Relaxed structures from a DFT study of randomly placed Al vacancies in Al3Ti (I4/mmm); D022 structure, 3.1 per 100 lattice sites, or 4% of the Al sites

They can include metastable forms, forms that only their symmetry keeps from distorting, and reference structures, such as a clean host or a free molecule. Many lattices were held, and may come from another functional. Learned potentials proposed many of the starting structures, and made any amorphous part.

A periodic cell (138 Al and 48 Ti atoms), relaxed in PBEsol with the lattice free:
186
Lattice="-7.6253 7.6384 -8.5125 3.8132 11.4538 8.5087 11.439 3.8208 -8.5122" pbc="T T T"
Ti 1.903 9.514 -12.771
Ti 5.712 9.556 -12.757
Al 3.781 11.456 -12.832
Ti 5.71 13.36 -12.776
Al 7.606 7.629 -12.698
Al 0.003 9.542 -10.656
Al 1.905 11.443 -10.666
Al 5.706 11.451 -10.665
Al 3.806 13.36 -10.659
Al 1.902 7.608 -10.595
Al 3.834 9.516 -10.647
Al 7.591 9.529 -10.642
Al 7.617 13.357 -10.642
Al 5.716 15.277 -10.642
Al 3.83 17.203 -10.639
Al 5.739 19.113 -10.635
Ti 7.616 7.633 -8.555
Al 5.723 9.532 -8.573
Al 5.689 5.728 -8.511
Al 9.525 5.717 -8.498
Ti -7.6 7.646 -8.516
Ti -3.802 7.637 -8.517
Ti -0.02 7.648 -8.511
Ti 3.816 7.642 -8.522
Al 1.901 9.517 -8.517
Al 9.527 9.542 -8.522
Al -1.912 9.563 -8.521
Ti 3.809 11.435 -8.524
Ti 0.003 11.453 -8.53
Ti 7.622 11.453 -8.514
Al -1.898 13.398 -8.469
Al 1.912 13.357 -8.52
Al 5.713 13.357 -8.519
Al 9.528 13.36 -8.514
Ti 0.03 15.281 -8.518
Ti 3.813 15.274 -8.516
Ti 7.622 15.271 -8.511
Al 1.915 17.197 -8.506
Al 5.723 17.188 -8.506
Ti 3.828 19.101 -8.507
Ti 7.632 19.096 -8.507
Al 5.727 21.027 -8.446
Al -3.826 5.724 -6.372
Al 0.007 5.721 -6.414
Al 3.858 5.71 -6.416
Al 7.634 5.738 -6.392
Al 11.4 5.703 -6.401
Al -5.728 7.648 -6.399
Al -1.913 7.635 -6.388
Al 1.912 7.601 -6.417
Al 9.531 7.641 -6.388
Al 5.733 7.652 -6.392
Al 0.001 9.543 -6.39
Al 3.798 9.544 -6.396
Al -3.813 9.553 -6.391
Al 7.63 9.554 -6.391
Al 11.446 9.553 -6.389
Al 5.712 11.447 -6.393
Al -1.904 11.466 -6.382
Al 1.887 11.469 -6.39
Al 9.539 11.463 -6.386
Al -0.042 13.408 -6.393
Al 3.806 13.359 -6.387
Al 7.618 13.361 -6.382
Al 1.902 15.272 -6.393
Al 5.714 15.267 -6.386
Al 9.528 15.267 -6.376
Al -0.035 17.148 -6.383
Al 3.815 17.184 -6.38
Al 7.623 17.177 -6.373
Al 1.899 19.079 -6.376
Al 5.729 19.095 -6.364
Al 9.509 19.101 -6.37
Al 3.814 20.994 -6.387
Al 7.594 21.042 -6.382
Al 7.643 3.821 -4.374
Al 0.005 3.824 -4.275
Al 3.851 3.832 -4.336
Ti -1.913 5.723 -4.259
Ti 1.92 5.726 -4.272
Ti 5.747 5.759 -4.279
Ti 9.524 5.761 -4.278
Al -3.819 7.635 -4.264
Al 0 7.624 -4.279
Al 3.813 7.638 -4.277
Al 11.448 7.648 -4.267
Al 7.633 7.666 -4.256
Ti -1.91 9.547 -4.26
Ti 1.902 9.541 -4.26
Ti 5.715 9.555 -4.257
Ti 9.543 9.564 -4.256
Al -0.001 11.45 -4.266
Al -3.823 11.45 -4.263
Al 3.802 11.454 -4.261
Al 11.453 11.469 -4.252
Ti -1.911 13.339 -4.255
Ti 1.896 13.368 -4.26
Ti 5.709 13.358 -4.259
Al -0.031 15.271 -4.313
Ti 1.899 17.169 -4.253
Ti 1.93 20.998 -4.281
Al 7.627 11.463 -4.248
Ti 9.543 13.369 -4.247
Al 3.811 15.273 -4.239
Al 7.624 15.27 -4.238
Al 11.443 15.29 -4.195
Ti 5.723 17.172 -4.248
Ti 9.532 17.164 -4.219
Al 3.816 19.069 -4.237
Al 7.645 19.076 -4.184
Al 5.741 3.836 -2.152
Al 0.001 1.914 -2.13
Al 3.836 1.927 -2.146
Al -1.927 3.777 -2.116
Al 1.92 3.825 -2.149
Al -0.016 5.71 -2.137
Al 3.826 5.738 -2.143
Al 7.642 5.746 -2.14
Al -1.918 7.62 -2.133
Al 1.893 7.629 -2.143
Al 5.727 7.652 -2.124
Al 9.549 7.658 -2.132
Al -0.007 9.538 -2.133
Al 3.806 9.543 -2.124
Al 7.634 9.556 -2.117
Al -1.914 11.443 -2.123
Al 1.899 11.453 -2.13
Al 5.716 11.451 -2.121
Al 9.539 11.47 -2.115
Al -3.811 13.362 -2.134
Al -0.014 13.359 -2.137
Al 3.809 13.361 -2.13
Al 7.627 13.372 -2.125
Al 11.451 13.384 -2.09
Al -1.913 15.278 -2.132
Al 1.89 15.266 -2.134
Al 5.721 15.29 -2.106
Al 9.56 15.277 -2.121
Al 13.317 15.316 -2.114
Al -0.006 17.179 -2.138
Al 3.822 17.171 -2.093
Al 7.626 17.197 -2.102
Al 1.904 19.082 -2.126
Al 1.916 1.924 -0.006
Ti 0 3.819 -0.007
Ti 3.823 3.838 -0.015
Al 1.903 5.725 -0.011
Ti 0.002 7.637 -0.002
Ti 3.792 7.638 -0.009
Al 1.904 9.553 0.003
Ti -0.012 11.452 0.002
Ti 3.821 11.465 -0.001
Ti 7.615 11.458 0
Al -1.912 13.363 0.005
Al 1.894 13.35 0.002
Al 5.724 13.391 -0.004
Ti 0.005 15.267 0.007
Ti 3.795 15.253 0
Ti 7.63 15.267 -0.013
Ti 11.411 15.259 0.048
Al -1.901 17.182 0
Al 1.927 17.175 0
Al 5.719 9.525 0.057
Al 9.531 13.36 0.059
Al 1.908 3.821 2.122
Al 3.848 5.763 2.121
Al 1.919 7.644 2.117
Al 3.86 9.515 2.13
Al 0.007 9.557 2.138
Al 1.924 11.449 2.136
Al 5.738 11.463 2.133
Al -0.012 13.35 2.144
Al 3.826 13.366 2.12
Al 7.667 13.395 2.119
Al 1.894 15.262 2.139
Al 5.738 15.296 2.084
Al 3.838 7.644 4.202
Al 3.817 11.468 4.249
Ti 5.733 13.376 4.247
Ti 1.918 5.739 4.253
Ti 1.913 9.558 4.268
Ti 5.722 9.565 4.258
Al 7.635 11.46 4.25
Ti 1.905 13.373 4.274
Al 3.816 9.572 6.384
Al 5.736 11.474 6.378

A periodic cell (138 Al and 48 Ti atoms), relaxed in PBEsol with the lattice free:
186
Lattice="13.3474 -1.907 -4.2639 -1.9057 5.7168 -12.7866 5.72 13.3454 4.2646" pbc="T T T"
Al 9.579 3.866 -14.922
Al 7.625 5.718 -14.918
Al 9.576 7.569 -14.914
Al 13.317 7.584 -14.91
Al 7.605 3.815 -12.791
Al 11.449 3.818 -12.845
Ti 1.904 5.744 -12.788
Ti 5.706 5.716 -12.785
Ti 9.507 5.708 -12.775
Al 3.814 7.63 -12.786
Al 7.614 7.625 -12.787
Al 11.444 7.587 -12.844
Ti 5.717 9.54 -12.779
Ti 9.537 9.516 -12.78
Ti 13.349 9.52 -12.786
Al 11.441 11.43 -12.778
Al 15.256 11.44 -12.773
Ti 13.351 13.335 -12.787
Al 15.253 15.247 -12.774
Al 11.453 1.923 -10.7
Al 1.893 3.82 -10.664
Al 5.705 3.79 -10.654
Al 9.528 3.823 -10.666
Al 3.81 5.705 -10.665
Al 11.443 5.716 -10.657
Al -0.032 5.773 -10.663
Al 9.524 7.613 -10.657
Al 13.358 7.615 -10.655
Al 11.438 9.517 -10.661
Al 9.536 11.433 -10.651
Al 13.353 11.426 -10.654
Al 3.826 13.372 -10.662
Al 11.435 13.352 -10.655
Al 13.359 15.266 -10.656
Al 11.425 17.154 -10.669
Al 7.604 5.711 -10.642
Al 1.912 7.634 -10.636
Al 5.709 7.625 -10.64
Al 3.815 9.54 -10.645
Al 7.618 9.529 -10.639
Al 1.903 11.434 -10.648
Al 5.716 11.443 -10.648
Al 7.626 13.343 -10.647
Al 15.267 13.345 -10.628
Al 9.492 15.275 -10.65
Al 5.747 17.15 -8.565
Al 9.508 17.153 -8.575
Al 9.549 1.908 -8.545
Ti 0.004 3.826 -8.536
Ti 3.806 3.786 -8.525
Ti 7.621 3.796 -8.523
Ti 11.446 3.814 -8.531
Al 1.923 5.71 -8.524
Al 5.72 5.704 -8.503
Al 9.52 5.715 -8.501
Al 13.347 5.718 -8.529
Ti 0.039 7.619 -8.516
Ti 3.817 7.601 -8.523
Ti 7.618 7.623 -8.512
Ti 11.432 7.617 -8.522
Ti 15.246 7.63 -8.521
Al 1.94 9.535 -8.469
Al 9.529 9.524 -8.504
Al 13.331 9.521 -8.525
Ti 7.621 11.43 -8.519
Ti 11.451 11.44 -8.519
Ti 15.237 11.421 -8.529
Ti 3.816 11.46 -8.522
Al 5.716 13.347 -8.508
Al 9.536 13.333 -8.52
Al 13.377 13.349 -8.534
Ti 7.632 15.224 -8.521
Ti 11.439 15.239 -8.523
Ti 3.816 15.254 -8.519
Ti 15.253 15.275 -8.531
Al 5.696 9.524 -8.447
Al 9.542 0.005 -6.405
Al 3.861 1.841 -6.379
Al 7.585 1.854 -6.398
Al 11.454 1.905 -6.399
Al 1.925 3.786 -6.397
Al 5.717 3.793 -6.381
Al 9.513 3.792 -6.394
Al 13.351 3.824 -6.405
Al 0.032 5.738 -6.405
Al 3.814 5.715 -6.396
Al 7.611 5.739 -6.357
Al 11.43 5.713 -6.391
Al 15.251 5.732 -6.397
Al 9.518 7.626 -6.356
Al 13.33 7.622 -6.385
Al 1.969 7.672 -6.378
Al 5.693 7.656 -6.368
Al 7.622 9.518 -6.356
Al 11.441 9.542 -6.377
Al 15.249 9.52 -6.403
Al 1.945 11.393 -6.391
Al 5.674 11.392 -6.388
Al 9.532 11.442 -6.383
Al 13.349 11.448 -6.39
Al 3.812 13.346 -6.373
Al 7.601 13.315 -6.395
Al 11.441 13.346 -6.389
Al 15.292 13.35 -6.447
Al 5.707 15.248 -6.372
Al 9.514 15.235 -6.393
Al 13.348 15.244 -6.389
Al 3.821 17.163 -6.389
Al 7.61 0.007 -4.313
Ti 1.905 1.899 -4.263
Ti 9.534 1.911 -4.266
Ti 13.35 1.927 -4.271
Al 0.006 3.812 -4.291
Al 3.799 3.805 -4.26
Al 7.631 3.844 -4.259
Al 11.44 3.805 -4.263
Ti 1.921 5.732 -4.261
Ti 5.703 5.707 -4.259
Ti 9.542 5.717 -4.257
Ti 13.331 5.722 -4.262
Al 11.411 7.631 -4.253
Al 15.247 7.629 -4.264
Al 3.844 7.65 -4.302
Ti 5.725 9.55 -4.258
Ti 13.333 9.537 -4.261
Al 3.806 11.45 -4.311
Al 7.637 11.396 -4.261
Al 15.267 11.438 -4.28
Ti 5.74 13.306 -4.266
Ti 9.487 13.339 -4.264
Ti 13.389 13.349 -4.277
Ti 17.164 13.349 -4.28
Al 7.587 15.247 -4.267
Al 11.47 -0.001 -4.217
Ti 5.725 1.941 -4.248
Ti 9.561 9.555 -4.25
Al 11.451 11.485 -4.198
Al 11.435 15.21 -4.202
Al 7.634 5.732 -2.156
Al 5.743 7.639 -2.167
Al 3.815 13.338 -2.176
Al 5.699 15.248 -2.171
Al 5.683 -0.033 -2.132
Al 0.017 1.89 -2.138
Al 3.81 1.905 -2.121
Al 7.608 1.9 -2.131
Al 1.903 3.816 -2.127
Al 5.718 3.823 -2.122
Al 9.546 3.79 -2.127
Al 13.346 3.799 -2.137
Al 3.81 5.734 -2.137
Al 11.442 5.715 -2.127
Al 15.251 5.719 -2.13
Al 9.531 7.633 -2.146
Al 13.349 7.626 -2.127
Al 17.155 7.633 -2.136
Al 3.812 9.526 -2.137
Al 7.654 9.543 -2.141
Al 15.24 9.548 -2.136
Al 11.453 9.553 -2.109
Al 5.719 11.429 -2.147
Al 17.169 11.435 -2.133
Al 9.58 11.492 -2.121
Al 13.316 11.497 -2.134
Al 7.632 13.341 -2.128
Ti 3.808 3.813 0.007
Al 1.908 5.726 0.001
Al 5.717 5.73 -0.013
Al 9.535 5.718 -0.011
Ti 3.811 7.633 0
Ti 7.63 7.625 -0.007
Ti 11.442 7.628 0.003
Al 5.725 9.527 -0.018
Al 9.534 9.543 0.035
Al 13.36 9.529 0.003
Ti 3.819 11.434 -0.007
Ti 7.614 11.441 -0.007
Ti 11.465 11.418 0.009
Ti 15.257 11.451 -0.005
Al 9.55 13.339 0.008
Al 5.715 13.35 -0.021
Al 1.881 1.91 0.053
Al 7.679 9.574 2.128
Al 5.732 11.428 2.115
Al 7.675 13.296 2.12
Ti 5.728 13.316 4.25

A periodic cell (138 Al and 48 Ti atoms), relaxed in PBEsol with the lattice free:
186
Lattice="-1.9102 -13.3384 -4.2631 13.3507 -1.9033 -4.2605 5.7233 -5.7152 12.7889" pbc="T T T"
Al 9.528 -15.233 -6.387
Al 7.619 -13.336 -6.389
Al 11.451 -13.324 -6.4
Al 9.528 -11.432 -6.389
Al 11.451 -9.524 -6.379
Al 7.632 -15.266 -4.261
Al 11.483 -15.221 -4.266
Ti 5.727 -13.342 -4.257
Ti 9.531 -13.341 -4.261
Al 7.621 -11.4 -4.254
Al 11.436 -11.433 -4.261
Ti 5.696 -9.52 -4.258
Ti 9.539 -9.528 -4.257
Ti 13.321 -9.524 -4.257
Ti 13.332 -1.907 -4.257
Ti 1.919 -13.339 -4.244
Al 3.808 -11.445 -4.245
Al 11.402 -7.606 -4.243
Ti 9.513 -5.699 -4.239
Al 11.44 -3.816 -4.24
Al 13.368 -15.236 -2.165
Al 7.623 -9.514 -2.157
Al 11.443 -17.143 -2.135
Al 5.726 -15.242 -2.132
Al 9.534 -15.233 -2.128
Al 0.011 -13.338 -2.108
Al 3.808 -13.34 -2.094
Al 7.622 -13.333 -2.128
Al 11.442 -13.334 -2.128
Al 1.909 -11.438 -2.122
Al 5.71 -11.418 -2.127
Al 9.528 -11.435 -2.127
Al 13.35 -11.419 -2.136
Al 0.038 -9.488 -2.14
Al 3.769 -9.478 -2.133
Al 11.432 -9.525 -2.122
Al 5.718 -7.62 -2.142
Al 9.518 -7.604 -2.123
Al 13.351 -7.624 -2.138
Al 3.773 -5.74 -2.141
Al 7.628 -5.715 -2.125
Al 11.431 -5.714 -2.098
Al 5.674 -3.801 -2.15
Al 9.536 -3.817 -2.097
Al 13.351 -3.805 -2.135
Al 7.625 -1.909 -2.124
Al 1.908 -9.527 -0.054
Al 1.909 -5.737 -0.065
Al 9.532 -17.149 -0.017
Al 13.358 -17.143 -0.02
Ti 3.828 -15.259 -0.002
Ti 7.618 -15.236 0
Ti 11.446 -15.24 0.003
Al 5.692 -13.331 -0.007
Al 9.535 -13.334 0.001
Al 13.356 -13.334 -0.013
Ti 0 -11.407 -0.009
Ti 3.816 -11.415 -0.005
Ti 7.627 -11.427 0.002
Ti 11.438 -11.421 0.006
Al 5.729 -9.523 -0.018
Al 9.527 -9.496 -0.013
Al 13.362 -9.532 0.001
Ti 3.845 -7.622 0.005
Ti 7.621 -7.62 -0.007
Ti 11.45 -7.64 0.002
Ti 15.253 -7.603 -0.003
Al 5.75 -5.705 -0.028
Al 13.314 -5.725 -0.006
Ti -0.004 -3.819 -0.004
Ti 3.817 -3.813 -0.001
Ti 7.628 -3.799 0.001
Ti 11.48 -3.781 0.002
Ti 15.226 -3.83 -0.006
Al 1.909 -1.889 -0.041
Al 5.71 -1.902 0.003
Al 13.35 -19.052 2.133
Al 15.274 -17.16 2.131
Al 7.624 -17.149 2.13
Al 11.441 -17.146 2.131
Al 1.906 -15.238 2.095
Al 5.726 -15.234 2.118
Al 9.536 -15.244 2.135
Al 13.355 -15.245 2.135
Al 3.799 -13.334 2.095
Al 7.632 -13.333 2.132
Al 11.446 -13.335 2.141
Al 15.262 -13.338 2.133
Al 1.909 -11.426 2.096
Al 5.726 -11.433 2.13
Al 9.539 -11.432 2.139
Al 13.357 -11.434 2.143
Al 3.824 -9.514 2.121
Al 7.632 -9.529 2.13
Al 11.446 -9.533 2.139
Al 15.264 -9.526 2.137
Al 1.912 -7.615 2.121
Al 5.732 -7.612 2.132
Al 9.537 -7.614 2.107
Al 13.355 -7.624 2.134
Al 3.816 -5.717 2.117
Al 7.646 -5.71 2.096
Al 11.436 -5.717 2.101
Al 15.26 -5.72 2.13
Al 1.907 -3.817 2.109
Al 5.72 -3.814 2.127
Al 9.545 -3.819 2.1
Al 3.814 -1.891 2.153
Al 3.809 -15.239 4.244
Ti 1.908 -13.334 4.249
Al 3.814 -11.437 4.246
Al 7.645 -3.823 4.242
Al 15.251 -19.052 4.268
Al 11.445 -19.05 4.266
Ti 9.523 -17.168 4.264
Ti 5.725 -17.138 4.255
Ti 13.348 -17.139 4.268
Al 7.631 -15.246 4.267
Al 11.439 -15.242 4.287
Al 15.261 -15.241 4.281
Ti 5.722 -13.342 4.259
Ti 9.535 -13.336 4.27
Ti 13.354 -13.339 4.275
Al 7.629 -11.43 4.273
Al 11.445 -11.433 4.299
Al 15.266 -11.438 4.294
Ti 1.914 -9.527 4.258
Ti 5.723 -9.523 4.264
Ti 9.535 -9.524 4.266
Ti 13.358 -9.529 4.274
Al 3.815 -7.612 4.259
Al 7.634 -7.614 4.255
Al 11.444 -7.623 4.267
Al 15.265 -7.622 4.267
Ti 5.718 -5.701 4.258
Ti 9.546 -5.721 4.254
Ti 13.355 -5.714 4.262
Al 3.809 -3.78 4.25
Al 9.527 -19.056 6.406
Al 3.857 -17.192 6.395
Al 7.576 -17.214 6.388
Al 11.438 -17.149 6.402
Al 5.729 -15.255 6.391
Al 9.507 -15.269 6.4
Al 13.344 -15.22 6.431
Al 3.822 -13.341 6.399
Al 7.628 -13.341 6.398
Al 11.431 -13.343 6.426
Al 15.254 -13.328 6.431
Al 5.722 -11.435 6.397
Al 9.525 -11.416 6.42
Al 13.346 -11.445 6.433
Al 17.197 -11.428 6.405
Al 3.816 -9.528 6.394
Al 7.635 -9.523 6.401
Al 11.43 -9.521 6.424
Al 15.26 -9.531 6.408
Al 5.72 -7.618 6.398
Al 9.534 -7.632 6.417
Al 13.352 -7.624 6.4
Al 17.172 -7.621 6.407
Al 3.821 -5.713 6.399
Al 7.636 -5.718 6.396
Al 11.44 -5.716 6.4
Al 5.731 -3.813 6.393
Al 5.722 -17.175 8.491
Ti 7.636 -15.26 8.52
Ti 3.822 -15.246 8.523
Ti 3.827 -11.438 8.528
Ti 7.635 -11.417 8.515
Ti 11.423 -11.433 8.535
Al 5.739 -9.531 8.532
Ti 3.829 -7.623 8.528
Ti 7.622 -7.647 8.514
Ti 11.452 -7.616 8.531
Ti 15.24 -7.64 8.532
Ti 3.821 -3.813 8.525
Al 5.748 -13.343 8.585
Al 9.531 -13.32 8.562
Al 13.313 -9.552 8.554
Al 9.512 -5.752 8.565
Al 5.746 -5.715 8.576
Al 7.639 -9.528 10.63
Al 9.495 -7.593 10.645
Al 5.757 -11.472 10.657
Al 5.758 -7.583 10.657
